Relaxed surfaces of KThPt4 (R-3m)

Miller indices refer to the conventional cell with roughly a = 5.5 Å, c = 26.8 Å. A slab's termination, or an adsorbate's site, needn't be the most stable one. Unless it was free, the lattice is the bulk crystal's, which may come from another functional.

A (0001) slab (4 K, 16 Pt and 4 Th atoms), relaxed in r2SCAN with the first 12 atoms held:
24
Lattice="5.5398 0 0 -2.7699 4.7976 0 0 0 33.3497" pbc="T T F"
Pt 2.77 1.599 12.324
Th 0 0 13.105
Pt -1.339 2.425 14.427
Pt 1.339 2.425 14.427
Pt 0 4.745 14.427
K 0 0 16.512
Pt 0 3.198 16.838
K 2.77 1.599 17.164
Pt 0 1.652 19.248
Pt -1.339 3.972 19.248
Pt 1.339 3.972 19.248
Th 2.77 1.599 20.571
K 0 3.198 7.602
Pt 0 0 8.087
Pt 1.356 0.783 10.24
Pt 4.184 0.783 10.24
Pt 2.77 3.232 10.24
Th 0 3.198 11.485
Pt 0 0 21.344
Th 0 3.198 22.2
Pt 1.426 0.823 23.434
Pt 4.114 0.823 23.434
Pt 2.77 3.151 23.434
K 0 3.198 25.762

A (21-37) slab (14 K, 56 Pt and 14 Th atoms), relaxed in r2SCAN with the first 33 atoms held:
84
Lattice="12.3738 0 0 -3.6932 11.8098 0 0 0 26.8977" pbc="T T F"
Th 6.357 4.423 11.31
Pt 3.253 5.448 11.475
K 0.189 6.358 11.506
Pt 9.189 5.568 11.615
Pt 1.176 11.544 11.56
Pt 11.147 3.5 11.915
Pt 0.732 1.432 12.215
K 9.732 0.643 12.324
Pt 5.052 7.267 12.269
Pt 6.668 1.553 12.354
Th 3.564 2.578 12.52
Pt -1.213 11.286 12.736
Th -2.297 8.185 12.952
Pt 6.973 9.21 13.117
K 3.909 10.12 13.148
Pt 8.589 3.496 13.202
Pt 0.535 9.33 13.257
Pt 2.494 7.262 13.557
Pt 4.452 5.194 13.857
Pt 8.772 11.029 13.911
K 1.078 4.405 13.966
Pt 10.388 5.315 13.996
Th 7.284 6.34 14.162
Pt 6.2 3.238 14.378
Th 5.117 0.137 14.594
Pt 2.013 1.162 14.759
K 11.323 2.072 14.79
Pt -0.064 7.258 14.844
Pt 7.949 1.282 14.899
Pt 6.214 11.024 15.199
Pt 8.172 8.956 15.499
Pt 3.812 2.981 15.553
K 4.798 8.167 15.608
K 1.789 10.375 7.607
Th 7.644 8.75 8.1
Pt 4.942 9.259 8.113
K 8.41 2.176 8.199
Pt 8.692 11.432 8.201
Pt -1.463 10.057 8.379
Pt 6.018 4.176 8.594
K -1.245 4.814 8.633
Pt 7.742 6.123 8.904
Pt 0.045 7.827 8.863
Th 4.597 6.654 9.002
Pt 1.988 5.952 9.087
Pt 6.245 11.549 9.235
Th 2.542 0.838 9.532
Pt 3.595 3.586 9.494
Pt 9.826 7.849 9.773
Pt 11.768 1.626 9.928
Pt 5.445 1.755 9.925
Pt 3.734 11.637 10.304
Pt 1.275 3.497 10.675
K 2.416 8.773 10.673
Pt 5.659 9.46 10.679
Pt -0.723 9.529 10.838
Th 8.532 10.659 10.94
Pt 7.5 7.568 11.123
Pt 1.72 9.148 15.627
Th -1.492 10.139 15.845
Pt 9.889 6.963 15.989
Th 8.777 3.846 16.163
Pt 5.711 5.001 16.284
Pt -0.647 5.052 16.41
K 2.6 5.795 16.41
Pt 3.742 10.982 16.442
Pt 1.275 2.976 16.803
Pt 3.31 0.891 17.122
Pt 9.258 1.153 17.242
Pt 7.564 6.715 17.29
Th 6.417 1.586 17.679
Pt 1.451 10.892 17.745
Pt 10.867 3.111 17.976
Pt 3.053 8.565 18.02
Th 0.433 7.879 18.08
Pt 5.024 6.719 18.239
Pt 9.675 8.348 18.251
Pt 7.041 4.227 18.468
K 6.31 9.724 18.469
Pt -1.023 10.341 18.541
K 0.378 0.745 18.932
Pt 0.185 5.224 18.931
Th 9.832 5.698 18.922
K 3.463 4.09 19.272

A (10-11) slab (6 K, 24 Pt and 6 Th atoms), relaxed in r2SCAN with the first 12 atoms held:
36
Lattice="5.5398 0 0 -2.7699 9.1685 0 0 0 28.9479" pbc="T T F"
Pt 2.77 0.837 12.534
K 0 5.239 13.378
Pt -1.431 8.078 13.714
Pt 1.431 8.078 13.714
Pt 2.77 3.196 13.794
Th 0 1.885 13.972
Pt 2.77 5.839 14.896
Th 2.77 0.625 15.82
Pt 2.77 8.483 15.998
Pt 1.431 3.601 16.078
Pt 4.109 3.601 16.078
K 0 6.439 16.414
K 2.776 4.635 7.841
Pt -0.003 0.214 8.243
Pt 0.012 2.66 9.01
Pt -1.368 7.307 9.134
Pt 1.368 7.304 9.133
Th 2.768 0.908 9.18
Pt 0.002 5.082 10.075
Th 2.769 8.964 11.141
Pt 1.345 2.749 11.311
Pt 4.199 2.743 11.304
Pt 0.002 7.594 11.377
K 2.772 5.551 11.592
Pt -0.001 1.664 17.36
K 2.769 6.051 18.162
Pt -0.001 4.142 18.43
Pt -1.35 8.845 18.471
Pt 1.348 8.846 18.473
Th 2.767 2.683 18.634
Pt -0.001 6.661 19.578
Th -0.003 1.656 20.536
Pt 2.767 0.53 20.655
Pt 1.411 4.159 20.689
Pt 4.123 4.159 20.687
K 2.769 7.058 21.618

A (11-23) slab (8 K, 32 Pt and 8 Th atoms), relaxed in r2SCAN with the first 18 atoms held:
48
Lattice="9.5777 0 0 1.6021 9.4604 0 0 0 26.1247" pbc="T T F"
Pt 6.374 0.543 11.121
Th 8.178 6.725 11.35
Pt 8.632 1.836 11.738
Pt 4.942 6.489 11.785
Pt 4.115 1.763 11.872
K 1.811 6.181 12.35
Pt 1.585 2.976 12.445
K 2.96 9.23 12.541
Pt 8.632 4.188 13.019
Pt 9.407 8.923 13.106
Pt 4.115 4.115 13.152
Th 6.171 8.687 13.54
Pt 6.374 5.408 13.769
Th 6.576 2.13 13.999
Pt 3.34 1.894 14.433
Pt 8.632 6.702 14.386
Pt 4.115 6.629 14.52
K 9.787 1.587 14.998
K 3.101 5.571 7.308
Pt 10.841 8.986 7.911
Th 8.156 8.142 8.138
Pt 5.974 3.687 8.154
Pt 8.037 5.341 8.626
Pt 5.465 1.132 8.698
Th 8.23 1.952 8.81
K 2.272 1.515 9.208
Pt 5.641 6.287 9.191
Pt 10.344 6.424 9.359
Pt 3.234 7.582 9.842
Pt 9.539 4.013 10.433
Pt 5.834 8.641 10.415
Pt 10.301 8.805 10.487
Th 5.88 3.836 10.868
Pt 1.605 7.901 15.053
K 1.434 4.802 15.325
Pt 7.897 4.333 15.647
Pt 4.152 8.959 15.72
Pt 8.631 9.016 15.698
Pt 4.784 0.76 16.398
Th 4.603 3.826 16.601
Th 6.527 7.008 16.667
Pt 7.08 2.061 16.824
Pt 2.412 2.21 17.038
Pt 3.785 6.453 17.153
Pt 9.481 3.152 17.513
Pt 6.983 4.661 18.072
K 1.624 9.31 18.052
K 1.806 4.715 19.419

A (11-20) slab (8 K, 32 Pt and 8 Th atoms), relaxed in r2SCAN:
48
Lattice="9.5777 0 0 -3.2042 9.0443 0 0 0 26.608" pbc="T T F"
Pt 6.138 4.433 8.059
Pt 0.236 4.611 8.059
K 4.266 1.717 8.316
K 2.108 7.327 8.316
Th 7.932 2.689 9.167
Th -1.559 6.355 9.167
Pt 0 0 9.376
Pt 1.376 2.286 9.41
Pt 3.187 4.522 9.381
Pt 4.998 6.758 9.41
Pt 7.165 0.096 10.426
Pt -0.791 8.948 10.426
Pt 0.757 4.549 10.636
Pt 5.616 4.496 10.636
Pt 4.789 0 11.704
Pt 6.547 2.229 11.902
Pt -1.602 4.522 11.852
Pt -0.173 6.815 11.902
Th 0.224 1.782 11.954
K 3.416 2.852 11.98
K 2.957 6.192 11.98
Th 6.149 7.262 11.954
Pt 7.369 0.027 13.184
Pt -0.995 9.017 13.184
Pt 0.607 4.495 13.424
Pt 5.766 4.549 13.424
K 4.559 1.67 14.628
K 1.814 7.374 14.628
Pt 1.429 2.293 14.706
Th 7.752 2.74 14.654
Th -1.378 6.304 14.654
Pt 4.945 6.751 14.706
Pt 0 0 14.756
Pt 3.187 4.522 14.904
Pt 2.359 0.027 15.972
Pt 4.014 9.018 15.972
Pt 0.811 4.426 16.182
Pt 5.563 4.619 16.182
Pt 4.789 0 17.227
Pt 6.6 2.236 17.198
Pt -1.602 4.522 17.232
Pt -0.226 6.809 17.198
Th 0.044 1.833 17.442
Th 6.33 7.211 17.442
K 3.71 2.805 18.292
K 2.664 6.239 18.292
Pt 1.838 0.089 18.549
Pt 4.536 8.956 18.549
